Relaxed point defects in ScTaO4 (P2/c)

Each is one defect in a periodic cell, named by the atoms that it adds and removes. Nearby atoms may have rearranged, and its site needn't be the most stable one. Unless it was free, the lattice is the bulk crystal's, which may come from another functional.

Zr in place of one Ta atom (O160Sc40Ta39Zr, charge -1), relaxed in r2SCAN:
240
Lattice="-14.5454 0 5.1097 -9.487 11.3792 -5.1087 -9.487 -11.3792 -5.1087" pbc="T T T"
Ta -16.602 -1.841 -8.94
Sc -18.99 1.014 -8.938
O -20.16 -0.654 -8.14
O -15.351 -0.665 -8.147
O -15.579 -3.455 -7.99
O -20.394 2.236 -7.995
O -15.55 2.211 -7.951
O -17.692 -2.253 -7.334
O -17.726 3.406 -7.251
O -22.722 0.646 -7.179
O -17.912 0.627 -7.177
Sc -14.264 -6.7 -6.385
Ta -21.469 -3.857 -6.383
Ta -16.666 -3.861 -6.383
Ta -11.879 -3.847 -6.394
Sc -23.875 -1.013 -6.385
Sc -19.066 -1.011 -6.386
Sc -14.272 -0.993 -6.38
Ta -21.472 1.827 -6.385
Ta -16.678 1.84 -6.393
Sc -19.063 4.671 -6.385
Sc -14.26 4.68 -6.388
O -20.22 -5.038 -5.591
O -15.419 -5.041 -5.587
O -10.646 -5.03 -5.607
O -29.838 0.627 -5.593
O -25.028 0.646 -5.592
O -20.223 0.65 -5.586
O -15.421 0.644 -5.573
O -10.607 0.651 -5.592
O -10.594 6.345 -5.586
O -15.413 6.354 -5.568
O -15.642 -7.937 -5.439
O -10.852 -7.934 -5.438
O -25.256 -2.244 -5.439
O -20.445 -2.248 -5.43
O -15.642 -2.248 -5.436
O -10.843 -2.24 -5.442
O -25.245 3.437 -5.44
O -20.45 3.437 -5.434
O -15.627 3.439 -5.411
O -10.826 3.445 -5.438
O -10.822 9.147 -5.43
O -12.957 -9.142 -4.779
O -17.754 -3.451 -4.778
O -22.561 -3.447 -4.78
O -12.959 -3.441 -4.781
O -27.356 2.237 -4.776
O -22.559 2.237 -4.776
O -12.94 2.243 -4.782
O -12.937 7.934 -4.774
O -17.739 2.224 -4.736
O -17.977 -6.347 -4.626
O -13.18 -6.345 -4.625
O -32.398 -0.666 -4.624
O -27.589 -0.654 -4.631
O -22.784 -0.66 -4.625
O -17.983 -0.665 -4.62
O -13.172 -0.651 -4.624
O -22.781 5.033 -4.627
O -17.976 5.034 -4.618
O -13.157 5.045 -4.614
Sc -9.522 -4.701 -3.86
Sc -14.325 -10.376 -3.829
Ta -16.728 -7.527 -3.831
Ta -11.929 -7.525 -3.829
Zr -7.115 -7.481 -3.831
Sc -23.944 -4.682 -3.836
Sc -19.135 -4.685 -3.828
Sc -14.328 -4.683 -3.829
Ta -26.345 -1.831 -3.833
Ta -21.535 -1.839 -3.824
Ta -16.726 -1.837 -3.827
Ta -11.926 -1.834 -3.83
Ta -7.115 -1.831 -3.831
Sc -28.76 1.014 -3.833
Sc -23.937 1.003 -3.833
Sc -19.126 1.003 -3.826
Sc -14.333 1.014 -3.839
Sc -9.52 1.007 -3.834
Ta -16.726 3.85 -3.826
Ta -26.333 3.855 -3.833
Ta -21.534 3.852 -3.831
Ta -11.917 3.856 -3.833
Ta -7.115 3.853 -3.831
Sc -19.128 6.694 -3.834
Sc -14.318 6.697 -3.826
Sc -9.514 6.696 -3.826
Ta -16.728 9.541 -3.838
Ta -11.918 9.548 -3.829
O -25.106 -6.334 -3.048
O -20.287 -6.345 -3.044
O -15.481 -6.347 -3.035
O -10.696 -6.344 -3.023
O -5.78 -6.273 -2.977
O -25.091 -0.656 -3.035
O -20.287 -0.657 -3.03
O -15.482 -0.654 -3.032
O -10.672 -0.655 -3.038
O -5.867 -0.648 -3.036
O -25.082 5.034 -3.037
O -20.286 5.032 -3.036
O -15.478 5.037 -3.029
O -10.667 5.036 -3.035
O -5.869 5.034 -3.036
O -15.479 10.719 -3.037
O -15.704 -9.142 -2.886
O -20.511 -3.451 -2.875
O -25.326 -3.445 -2.888
O -15.703 -3.449 -2.881
O -10.907 -3.447 -2.886
O -6.084 -3.429 -2.878
O -25.306 2.237 -2.883
O -20.508 2.24 -2.88
O -15.694 2.244 -2.863
O -10.893 2.24 -2.886
O -6.09 2.241 -2.883
O -20.509 7.928 -2.884
O -15.702 7.932 -2.882
O -10.892 7.933 -2.88
O -22.636 -7.94 -2.251
O -17.812 -7.942 -2.228
O -13.017 -7.941 -2.222
O -27.441 -2.232 -2.232
O -22.625 -2.243 -2.223
O -17.816 -2.245 -2.221
O -13.014 -2.242 -2.223
O -8.203 -2.244 -2.225
O -27.41 3.446 -2.224
O -22.621 3.443 -2.222
O -17.814 3.445 -2.212
O -13.008 3.446 -2.231
O -8.203 3.443 -2.226
O -17.818 9.132 -2.231
O -13.007 9.135 -2.223
O -18.04 -10.73 -2.076
O -8.417 -5.05 -2.085
O -27.669 -5.034 -2.076
O -22.85 -5.026 -2.094
O -18.039 -5.034 -2.077
O -13.237 -5.038 -2.071
O -22.845 0.65 -2.072
O -18.039 0.647 -2.064
O -27.648 0.651 -2.075
O -13.234 0.652 -2.079
O -8.427 0.651 -2.074
O -27.617 6.349 -2.054
O -22.844 6.338 -2.075
O -18.043 6.341 -2.071
O -13.231 6.341 -2.066
O -8.425 6.336 -2.069
Ta -16.791 -9.552 -1.277
Ta -21.585 -9.539 -1.269
Sc -24.003 -6.699 -1.274
Sc -19.2 -6.708 -1.277
Sc -14.388 -6.701 -1.276
Ta -21.603 -3.869 -1.269
Ta -16.794 -3.859 -1.272
Ta -11.982 -3.859 -1.281
Ta -7.173 -3.869 -1.285
Sc -24.001 -1.012 -1.274
Sc -19.195 -1.013 -1.273
Sc -14.388 -1.004 -1.276
Sc -9.581 -1.013 -1.28
Sc -4.775 -1.012 -1.279
Ta -26.402 1.831 -1.281
Ta -21.597 1.829 -1.276
Ta -16.791 1.831 -1.27
Ta -11.985 1.831 -1.283
Ta -7.179 1.829 -1.277
Ta -2.374 1.831 -1.272
Sc -23.999 4.679 -1.277
Sc -19.193 4.676 -1.278
Sc -14.388 4.674 -1.276
Sc -9.583 4.676 -1.276
Ta -26.384 7.532 -1.268
Ta -21.597 7.519 -1.278
Ta -16.794 7.522 -1.279
Sc -19.197 10.368 -1.276
O -20.358 -5.05 -0.468
O -15.539 -5.039 -0.482
O -10.736 -5.034 -0.477
O -10.737 0.647 -0.489
O -5.931 0.649 -0.481
O -20.349 0.651 -0.479
O -15.541 0.652 -0.475
O -1.128 0.651 -0.478
O -20.351 6.336 -0.484
O -15.545 6.342 -0.488
O -20.538 -7.973 -0.411
O -20.573 -2.244 -0.328
O -15.762 -2.243 -0.33
O -10.959 -2.246 -0.332
O -6.151 -2.244 -0.33
O -20.572 3.443 -0.327
O -15.768 3.445 -0.322
O -10.962 3.444 -0.341
O -20.571 9.126 -0.328
O -22.713 -9.168 0.289
O -8.265 -3.45 0.322
O -22.692 -3.428 0.325
O -17.869 -3.446 0.332
O -13.072 -3.449 0.327
O -22.685 2.241 0.33
O -17.883 2.24 0.333
O -13.082 2.244 0.31
O -8.268 2.24 0.327
O -22.684 7.924 0.328
O -17.883 7.933 0.326
O -22.995 -6.272 0.423
O -18.08 -6.344 0.469
O -18.103 -0.655 0.485
O -13.294 -0.654 0.478
O -8.488 -0.657 0.477
O -3.684 -0.656 0.482
O -22.909 -0.647 0.482
O -22.907 5.034 0.483
O -18.109 5.036 0.481
O -13.298 5.037 0.475
Sc -19.254 -4.701 1.307
Sc -14.448 -4.683 1.276
Ta -16.85 -1.834 1.277
Ta -12.049 -1.837 1.274
Sc -19.256 1.007 1.281
Sc -14.442 1.014 1.286
Sc -9.65 1.003 1.272
Ta -12.05 3.85 1.273
Ta -16.859 3.856 1.28
Sc -19.262 6.696 1.273
O -15.604 -0.651 2.071
O -10.792 -0.665 2.066
O -15.817 -3.441 2.227
O -15.836 2.243 2.229
O -11.037 2.224 2.183
O -17.933 -2.24 2.889
O -13.134 -2.248 2.883
O -17.949 3.446 2.885
O -13.354 0.644 3.02
O -18.169 0.651 3.039
Sc -14.504 -0.993 3.827

As in place of one O atom (AsO63Sc16Ta16, charge -1), loosely relaxed in r2SCAN:
96
Lattice="9.613 -5.6896 -0.0004 -9.613 -5.6896 0.0004 0.252 -5.6896 -10.2183" pbc="T T T"
As 1.116 -14.632 -10.01
O -3.206 -9.185 -9.901
O 6.383 -9.155 -9.872
O 1.576 -9.082 -9.912
O 1.565 -11.763 -9.756
O 6.185 -12.057 -9.719
O -3.486 -12.034 -9.698
O 1.311 -6.383 -9.721
Ta 2.708 -13.088 -9.008
Sc 0.238 -10.35 -8.955
Ta -2.22 -13.215 -8.934
Sc -4.628 -10.367 -8.941
Sc 5.047 -10.381 -8.885
Ta -2.259 -7.632 -8.95
Ta 2.611 -7.52 -8.948
Sc 9.586 -10.679 -8.768
O -0.891 -12.083 -8.19
O -5.778 -12.003 -8.145
O -1.222 -14.857 -7.981
O 3.965 -11.975 -8.049
O -1.19 -9.213 -7.985
O -5.938 -9.096 -7.996
O 3.636 -9.133 -8.023
O -1.025 -6.546 -7.986
O 1.67 -13.496 -7.267
O -3.316 -8.005 -7.33
O 1.526 -7.943 -7.348
O 6.307 -7.94 -7.317
O -3.491 -10.753 -7.194
O 1.301 -10.708 -7.18
O 1.28 -5.039 -7.151
O 6.143 -10.739 -7.134
Sc 0.193 -12.398 -6.403
Ta -2.247 -9.589 -6.374
Ta 2.582 -9.562 -6.401
Ta -7.077 -9.499 -6.436
Sc 4.961 -6.662 -6.407
Ta 7.369 -9.544 -6.342
Sc 0.188 -6.789 -6.283
Sc -4.626 -6.732 -6.343
O -0.993 -10.76 -5.586
O -5.819 -10.692 -5.613
O 3.82 -10.728 -5.57
O -0.989 -5.049 -5.573
O 3.606 -7.925 -5.519
O -5.979 -7.958 -5.367
O -1.21 -7.989 -5.411
O 8.395 -7.923 -5.44
O -8.152 -9.104 -4.796
O -3.324 -9.137 -4.782
O 1.477 -9.096 -4.838
O 6.283 -9.116 -4.747
O 1.271 -12.017 -4.645
O -3.506 -6.337 -4.615
O 1.299 -6.288 -4.645
O 6.058 -6.319 -4.636
Sc -4.743 -10.303 -3.862
Sc 0.121 -10.349 -3.855
Ta 2.578 -7.472 -3.893
Sc 4.941 -10.398 -3.836
Ta -7.12 -7.517 -3.819
Ta -2.285 -7.535 -3.796
Ta 7.301 -7.493 -3.84
Sc 0.129 -4.687 -3.819
O 3.782 -6.288 -3.054
O -1.046 -12.021 -3.048
O 3.625 -9.063 -2.992
O -1.014 -6.377 -3.027
O -5.859 -6.331 -3.025
O -1.271 -9.156 -2.853
O -6.107 -9.126 -2.856
O -1.263 -3.448 -2.894
O 1.472 -7.926 -2.393
O -3.451 -7.959 -2.276
O 1.265 -10.799 -2.175
O 6.257 -7.912 -2.213
O 1.393 -2.263 -2.231
O 1.225 -5.056 -2.085
O -3.59 -5.049 -2.068
O 5.972 -5.005 -2.109
Ta 2.509 -9.577 -1.416
Ta -2.391 -9.552 -1.261
Sc -4.766 -6.705 -1.269
Sc 4.878 -6.65 -1.307
Ta -2.318 -3.875 -1.296
Ta 2.434 -3.874 -1.253
Sc 0.03 -1.008 -1.293
Sc 0.124 -6.776 -1.218
O -1.261 -10.837 -0.468
O -1.091 -5.051 -0.494
O -5.915 -5.038 -0.494
O 3.726 -5.012 -0.458
O 3.533 -7.896 -0.361
O -1.567 -7.818 -0.427
O -1.337 -2.278 -0.309
O 3.449 -2.221 -0.333

As in place of one O atom (AsO63Sc16Ta16, charge +1), loosely relaxed in r2SCAN:
96
Lattice="9.613 -5.6896 -0.0004 -9.613 -5.6896 0.0004 0.252 -5.6896 -10.2183" pbc="T T T"
O -3.096 -14.806 -9.925
As 0.919 -14.584 -9.928
O -3.249 -9.18 -9.912
O 1.595 -9.087 -9.928
O 1.504 -11.784 -9.775
O -3.374 -12.068 -9.74
O 6.167 -12.053 -9.718
O 1.324 -6.373 -9.734
Ta 2.613 -7.526 -8.955
Ta -2.173 -13.249 -8.886
Ta 2.675 -13 -8.925
Sc -4.64 -10.372 -8.941
Sc 0.207 -10.318 -8.947
Sc 5.094 -10.333 -8.916
Ta -2.304 -7.655 -8.934
Sc -0.065 -5.109 -8.751
O -0.864 -12.085 -8.183
O -5.751 -12.018 -8.175
O 3.971 -11.922 -8.064
O -6.098 -9.131 -8.138
O -1.203 -14.898 -7.96
O -1.237 -9.234 -7.969
O 3.663 -9.12 -8.014
O -1.075 -6.599 -7.931
O 1.529 -7.944 -7.364
O -3.382 -8.032 -7.328
O 6.361 -7.909 -7.341
O 1.673 -13.457 -7.241
O -3.522 -10.754 -7.195
O 1.31 -10.701 -7.199
O 1.257 -5.059 -7.151
O 6.142 -10.713 -7.145
Ta -7.106 -9.513 -6.457
Sc 0.178 -12.376 -6.373
Ta 2.587 -9.556 -6.408
Sc 4.945 -6.673 -6.418
Ta -2.288 -9.597 -6.35
Ta 7.394 -9.564 -6.321
Sc 0.187 -6.831 -6.256
Sc -4.614 -6.693 -6.332
O -5.827 -10.689 -5.654
O -1.015 -10.767 -5.586
O 3.815 -10.72 -5.561
O -0.993 -5.081 -5.563
O 3.596 -7.919 -5.502
O -5.971 -7.955 -5.415
O -1.231 -8 -5.399
O 8.4 -7.942 -5.424
O 1.456 -9.07 -4.851
O -8.145 -9.084 -4.825
O 6.275 -9.111 -4.753
O -3.338 -9.132 -4.733
O 6.044 -6.321 -4.657
O 1.287 -11.996 -4.638
O -3.512 -6.34 -4.59
O 1.292 -6.262 -4.633
Sc 0.12 -10.361 -3.875
Sc -4.761 -10.348 -3.889
Ta -7.08 -7.502 -3.853
Ta 2.54 -7.468 -3.902
Sc 0.123 -4.612 -3.859
Sc 4.941 -10.386 -3.834
Ta -2.273 -7.527 -3.787
Ta 7.281 -7.488 -3.838
O -1.061 -12.018 -3.046
O 3.561 -9.093 -2.972
O -5.838 -6.328 -3.024
O -1.006 -6.335 -3.048
O 3.764 -6.313 -3.046
O -1.257 -9.167 -2.873
O -6.054 -9.104 -2.875
O -1.27 -3.424 -2.878
O 1.434 -7.904 -2.363
O 1.432 -2.244 -2.257
O 1.227 -10.778 -2.153
O 6.227 -7.915 -2.217
O -3.298 -7.915 -2.14
O 5.976 -5.062 -2.116
O -3.613 -5.034 -2.062
O 1.241 -4.986 -2.127
Ta 2.47 -9.56 -1.441
Ta -2.366 -9.647 -1.333
Sc -4.745 -6.691 -1.27
Sc 4.821 -6.695 -1.278
Sc 0.169 -6.582 -1.338
Ta -2.34 -3.859 -1.296
Ta 2.481 -3.826 -1.271
Sc 0.026 -1.058 -1.307
O -1.238 -10.885 -0.465
O -1.113 -5.064 -0.504
O -5.975 -5.011 -0.481
O 3.731 -5.009 -0.461
O -0.986 -8.074 -0.275
O -6.131 -7.915 -0.334
O 3.399 -7.913 -0.324
O -1.352 -2.298 -0.28

As in place of one O atom (AsO63Sc16Ta16, charge +3), loosely relaxed in r2SCAN:
96
Lattice="9.613 -5.6896 -0.0004 -9.613 -5.6896 0.0004 0.252 -5.6896 -10.2183" pbc="T T T"
O -3.251 -14.688 -9.989
O -3.324 -9.059 -9.893
O 1.563 -9.066 -9.895
O 1.395 -6.29 -9.786
O -3.343 -11.968 -9.659
O 6.164 -11.953 -9.699
O 1.354 -11.86 -9.691
Sc 0.129 -16.217 -8.897
Ta -2.093 -13.184 -8.916
Sc -4.608 -10.361 -8.902
Sc 0.204 -10.243 -8.87
Sc 5.065 -10.243 -8.921
Ta -2.266 -7.512 -8.916
Ta 2.598 -7.502 -8.913
Ta 2.566 -12.906 -8.714
O -5.771 -12.011 -8.106
O -0.893 -11.989 -8.121
O -6.095 -9.085 -8.097
O -0.956 -6.353 -8.112
O -1.116 -14.824 -8.023
O 3.921 -11.86 -8.034
O -1.229 -9.105 -7.971
O 3.659 -9.079 -7.93
O 6.381 -7.944 -7.363
O 1.475 -13.612 -7.3
O -3.342 -7.953 -7.32
O 1.494 -7.972 -7.339
O 1.371 -10.765 -7.167
O -3.538 -10.74 -7.171
O 6.16 -10.711 -7.175
O 1.306 -5.078 -7.197
Ta -7.032 -9.593 -6.453
Ta -2.305 -9.559 -6.381
Ta 7.424 -9.537 -6.413
Sc 4.976 -6.742 -6.404
Sc 0.12 -12.371 -6.345
Ta 2.583 -9.557 -6.343
Sc -4.608 -6.666 -6.34
Sc 0.16 -6.733 -6.347
O -1.04 -10.754 -5.614
O -5.813 -10.73 -5.603
O -0.981 -5.051 -5.589
O 3.844 -10.706 -5.525
O -6.019 -7.955 -5.484
O -1.2 -7.978 -5.428
O 3.549 -7.899 -5.414
O 8.415 -7.95 -5.404
O -3.344 -9.137 -4.77
O 6.288 -9.094 -4.844
O 1.469 -3.479 -4.808
O 1.474 -9.158 -4.72
O 1.271 -12.058 -4.61
O 1.237 -6.357 -4.579
O -3.506 -6.347 -4.626
O 6.032 -6.343 -4.637
Sc -0.001 -10.392 -3.894
Sc 5.122 -10.383 -3.908
Ta -7.175 -7.685 -3.92
Sc -4.713 -10.392 -3.832
Ta -2.254 -7.548 -3.838
Ta 2.49 -7.523 -3.833
Ta 7.27 -7.521 -3.828
Sc 0.045 -4.665 -3.813
O -1.118 -12.032 -3.029
O 3.561 -9.25 -2.974
O -5.87 -6.389 -2.983
O 3.735 -6.386 -2.996
O -1.077 -6.313 -3.02
O -6.094 -9.152 -2.874
O -1.254 -9.135 -2.878
O -1.332 -3.441 -2.843
O -3.361 -7.99 -2.279
O 1.03 -10.863 -2.155
O 6.15 -7.953 -2.24
O 1.426 -2.226 -2.231
O 1.372 -7.795 -2.082
O 6.001 -5.053 -2.063
O 1.15 -4.976 -2.064
Ta 2.851 -10.652 -1.957
O -3.656 -5.086 -2.025
Ta -2.352 -9.56 -1.292
Ta -2.457 -3.836 -1.253
Sc -0.055 -1.108 -1.281
Sc 4.841 -6.649 -1.235
Sc -0.069 -6.505 -1.212
Ta 2.43 -3.847 -1.246
Sc -4.568 -6.942 -1.078
As 1.875 -8.727 -0.616
O -1.113 -10.729 -0.467
O -5.839 -5.303 -0.395
O -1.181 -4.953 -0.401
O 3.685 -5.007 -0.438
O -1.308 -7.92 -0.33
O 3.459 -2.279 -0.275
O -1.429 -2.232 -0.286
O 3.337 -7.746 -0.17

As in place of one O atom (AsO63Sc16Ta16, atomic moments summing to 0.7 μB), loosely relaxed in r2SCAN:
96
Lattice="9.613 -5.6896 -0.0004 -9.613 -5.6896 0.0004 0.252 -5.6896 -10.2183" pbc="T T T"
As 1.115 -14.673 -9.966
O -3.195 -14.826 -9.896
O -3.227 -9.184 -9.906
O 1.584 -9.094 -9.916
O 1.518 -11.797 -9.759
O -3.431 -12.045 -9.728
O 6.179 -12.05 -9.716
O 1.307 -6.386 -9.721
Ta 2.714 -13.026 -8.962
Ta -2.187 -13.225 -8.932
Sc -4.626 -10.376 -8.937
Sc 0.219 -10.333 -8.947
Sc 5.07 -10.347 -8.894
Ta -2.285 -7.644 -8.944
Ta 2.608 -7.524 -8.948
Sc 9.543 -10.73 -8.756
O -0.885 -12.076 -8.181
O -5.765 -12.013 -8.159
O -6.008 -9.112 -8.068
O -1.209 -14.868 -7.974
O 3.98 -11.947 -8.049
O -1.215 -9.224 -7.978
O 3.644 -9.126 -8.013
O -1.051 -6.576 -7.958
O 1.522 -7.945 -7.352
O 1.673 -13.475 -7.275
O -3.35 -8.023 -7.33
O 6.332 -7.932 -7.337
O -3.505 -10.76 -7.194
O 1.307 -10.704 -7.187
O 1.265 -5.045 -7.157
O 6.147 -10.728 -7.137
Sc 0.187 -12.39 -6.393
Ta -2.268 -9.594 -6.362
Ta 2.582 -9.558 -6.396
Ta -7.088 -9.508 -6.45
Sc 4.959 -6.678 -6.413
Ta 7.379 -9.544 -6.337
Sc 0.184 -6.804 -6.27
Sc -4.611 -6.715 -6.331
O -1.002 -10.764 -5.586
O -5.824 -10.688 -5.636
O 3.821 -10.722 -5.567
O -0.991 -5.056 -5.571
O 3.591 -7.914 -5.509
O -5.98 -7.953 -5.395
O -1.218 -7.996 -5.407
O 8.398 -7.927 -5.431
O -8.15 -9.092 -4.816
O -3.333 -9.132 -4.762
O 1.467 -9.084 -4.832
O 6.277 -9.106 -4.753
O 1.276 -12.007 -4.644
O -3.504 -6.337 -4.603
O 1.291 -6.274 -4.635
O 6.051 -6.318 -4.644
Sc 0.114 -10.357 -3.864
Sc -4.747 -10.327 -3.87
Ta 2.555 -7.466 -3.89
Sc 4.953 -10.396 -3.842
Ta -7.104 -7.51 -3.837
Ta -2.276 -7.534 -3.791
Ta 7.292 -7.487 -3.835
Sc 0.125 -4.648 -3.838
O -1.052 -12.017 -3.044
O 3.617 -9.065 -2.994
O -1.008 -6.358 -3.032
O -5.856 -6.323 -3.025
O 3.768 -6.294 -3.047
O -1.265 -9.159 -2.862
O -6.084 -9.115 -2.866
O -1.269 -3.437 -2.888
O 1.46 -7.923 -2.361
O 1.259 -10.794 -2.172
O -3.392 -7.937 -2.223
O 6.245 -7.91 -2.212
O 1.406 -2.257 -2.245
O -3.602 -5.043 -2.067
O 1.224 -5.03 -2.096
O 5.972 -5.018 -2.107
Ta 2.529 -9.598 -1.458
Ta -2.377 -9.578 -1.281
Sc -4.758 -6.708 -1.273
Sc 0.131 -6.691 -1.272
Sc 4.856 -6.663 -1.294
Ta -2.333 -3.868 -1.298
Ta 2.452 -3.853 -1.263
Sc 0.026 -1.033 -1.296
O -1.245 -10.851 -0.467
O -1.101 -5.052 -0.499
O -5.931 -5.036 -0.486
O -1.359 -7.92 -0.367
O 3.715 -5.016 -0.449
O -6.156 -7.914 -0.333
O 3.482 -7.902 -0.343
O -1.345 -2.286 -0.295

As in place of one O atom (AsO63Sc16Ta16, charge +2, atomic moments summing to 0.7 μB), loosely relaxed in r2SCAN:
96
Lattice="9.613 -5.6896 -0.0004 -9.613 -5.6896 0.0004 0.252 -5.6896 -10.2183" pbc="T T T"
As 0.797 -14.62 -9.985
O -3.094 -14.79 -9.929
O -3.252 -9.179 -9.916
O 1.603 -9.115 -9.921
O 1.455 -11.94 -9.766
O -3.384 -12.06 -9.741
O 6.174 -12.044 -9.714
O 1.323 -6.348 -9.71
Ta -2.2 -13.237 -8.861
Ta 2.736 -13.034 -8.879
Sc -4.625 -10.394 -8.943
Sc 0.213 -10.352 -8.942
Sc 5.103 -10.306 -8.928
Ta -2.305 -7.665 -8.937
Ta 2.607 -7.528 -8.949
Sc -0.087 -5.127 -8.676
O -0.881 -12.087 -8.165
O -5.756 -12.023 -8.17
O 3.962 -11.917 -8.081
O -6.087 -9.135 -8.134
O -1.217 -14.889 -7.96
O -1.237 -9.254 -7.978
O 3.663 -9.124 -8.012
O -1.08 -6.626 -7.908
O 1.525 -7.959 -7.364
O 1.61 -13.523 -7.327
O -3.387 -8.045 -7.332
O 6.34 -7.917 -7.334
O -3.521 -10.769 -7.195
O 1.328 -10.73 -7.201
O 6.134 -10.714 -7.153
O 1.268 -5.079 -7.137
Sc 0.176 -12.383 -6.365
Ta -2.283 -9.611 -6.355
Ta 2.588 -9.562 -6.406
Ta -7.101 -9.533 -6.442
Sc 4.942 -6.676 -6.408
Ta 7.383 -9.567 -6.313
Sc -4.593 -6.697 -6.326
Sc 0.193 -6.864 -6.237
O -1.009 -10.773 -5.58
O -5.829 -10.697 -5.642
O 3.823 -10.726 -5.571
O -0.993 -5.085 -5.581
O -5.997 -7.939 -5.454
O 3.599 -7.924 -5.501
O -1.231 -8.019 -5.396
O 8.403 -7.947 -5.42
O -8.149 -9.069 -4.839
O 1.456 -9.057 -4.849
O -3.342 -9.132 -4.739
O 6.277 -9.106 -4.749
O 6.052 -6.318 -4.654
O 1.288 -11.984 -4.631
O -3.511 -6.342 -4.599
O 1.298 -6.243 -4.632
Sc -4.751 -10.353 -3.885
Sc 0.125 -10.356 -3.866
Ta -7.076 -7.495 -3.856
Ta 2.545 -7.448 -3.916
Sc 0.113 -4.59 -3.878
Sc 4.958 -10.394 -3.845
Ta -2.276 -7.535 -3.796
Ta 7.293 -7.478 -3.83
O -1.013 -6.323 -3.078
O -1.056 -12.004 -3.028
O 3.584 -9.094 -2.978
O -5.838 -6.32 -3.032
O 3.774 -6.314 -3.041
O -1.251 -9.154 -2.862
O -6.049 -9.096 -2.888
O -1.267 -3.415 -2.878
O 1.459 -7.881 -2.361
O 1.439 -2.22 -2.255
O 6.229 -7.911 -2.215
O 1.215 -10.712 -2.094
O -3.3 -7.919 -2.142
O 5.982 -5.069 -2.11
O -3.602 -5.036 -2.068
O 1.239 -4.964 -2.135
Ta 2.526 -9.509 -1.454
Sc 0.16 -6.543 -1.393
Ta -2.379 -9.638 -1.341
Sc -4.75 -6.684 -1.277
Sc 4.832 -6.689 -1.276
Ta -2.338 -3.853 -1.3
Ta 2.488 -3.811 -1.278
Sc 0.038 -1.04 -1.291
O -1.104 -5.056 -0.507
O -5.963 -4.998 -0.493
O 3.719 -5.013 -0.46
O -1.192 -10.817 -0.44
O -0.988 -8.031 -0.282
O -6.134 -7.911 -0.332
O 3.392 -7.932 -0.321
O -1.354 -2.275 -0.283

V in place of one Sc atom (O64Sc15Ta16V, charge +2), loosely relaxed in r2SCAN:
96
Lattice="9.613 -5.6896 -0.0004 -9.613 -5.6896 0.0004 0.252 -5.6896 -10.2183" pbc="T T T"
O -3.161 -14.818 -9.876
O -3.231 -9.103 -9.903
O 1.595 -9.112 -9.89
O -3.423 -11.993 -9.761
O 1.388 -14.99 -9.748
O 1.357 -12.057 -9.737
O 6.17 -12.024 -9.734
O 1.332 -6.295 -9.663
Ta -2.171 -13.155 -9.033
Ta -2.182 -7.514 -8.95
V 0.227 -16.052 -8.938
Ta 2.616 -13.152 -8.853
Sc 0.221 -10.359 -8.943
Sc -4.604 -10.344 -8.94
Sc 5.046 -10.342 -8.946
Ta 2.626 -7.514 -8.933
O -0.891 -6.295 -8.217
O -0.949 -14.989 -8.138
O -0.913 -12.058 -8.148
O -5.727 -12.024 -8.15
O 3.867 -11.992 -8.123
O -6.011 -9.128 -8.009
O -1.153 -9.114 -7.994
O 3.673 -9.103 -7.982
O 6.466 -7.98 -7.388
O 1.234 -4.959 -7.361
O 1.54 -13.584 -7.284
O -3.266 -7.924 -7.339
O 1.555 -7.91 -7.321
O -3.491 -10.734 -7.197
O 1.324 -10.708 -7.188
O 6.154 -10.731 -7.192
Sc 0.157 -12.347 -6.366
Ta -7.053 -9.542 -6.378
Ta -2.251 -9.547 -6.389
Ta 2.577 -9.537 -6.382
Ta 7.357 -9.542 -6.359
Sc -4.628 -6.7 -6.365
Sc 0.128 -6.708 -6.421
Sc 4.995 -6.725 -6.412
O -5.82 -10.753 -5.619
O -0.998 -10.715 -5.578
O 3.824 -10.732 -5.598
O -0.961 -5.028 -5.639
O -6.033 -7.973 -5.464
O 8.4 -7.936 -5.451
O -1.225 -7.926 -5.441
O 3.609 -7.936 -5.417
O -8.146 -9.152 -4.794
O -3.335 -9.151 -4.78
O 6.297 -9.176 -4.806
O 1.488 -9.135 -4.77
O 1.265 -6.324 -4.684
O 1.252 -12.033 -4.605
O -3.556 -6.358 -4.613
O 6.061 -6.367 -4.643
Ta 2.474 -7.511 -3.851
Sc -4.71 -10.407 -3.831
Sc 0.109 -10.374 -3.823
Sc 4.903 -10.394 -3.834
Ta -7.118 -7.543 -3.832
Ta -2.306 -7.545 -3.829
Ta 7.329 -7.512 -3.817
Sc 0.081 -4.685 -3.844
O -5.865 -6.357 -3.053
O -1.06 -6.345 -3.062
O -1.073 -12.015 -2.984
O 3.743 -6.367 -3.023
O -6.089 -9.151 -2.886
O -1.278 -9.154 -2.872
O 3.508 -9.177 -2.862
O -1.298 -3.447 -2.897
O -3.39 -7.972 -2.202
O 1.405 -7.936 -2.216
O 6.195 -7.936 -2.249
O 1.415 -2.234 -2.224
O -3.634 -5.042 -2.068
O 1.188 -5.024 -2.088
O 1.153 -10.717 -2.028
O 6.011 -5.064 -2.045
Ta -2.362 -9.549 -1.283
Ta 2.447 -9.542 -1.309
Sc -4.791 -6.702 -1.3
Sc 0.034 -6.657 -1.3
Sc 4.81 -6.724 -1.254
Ta 2.44 -3.857 -1.276
Ta -2.386 -3.848 -1.285
Sc 0.059 -1.013 -1.242
O -5.965 -5.041 -0.472
O -1.133 -5.019 -0.479
O 3.68 -5.044 -0.468
O -1.347 -7.897 -0.383
O -1.047 -10.656 -0.307
O 3.337 -7.98 -0.28
O -1.363 -2.222 -0.344
O 3.457 -2.234 -0.327
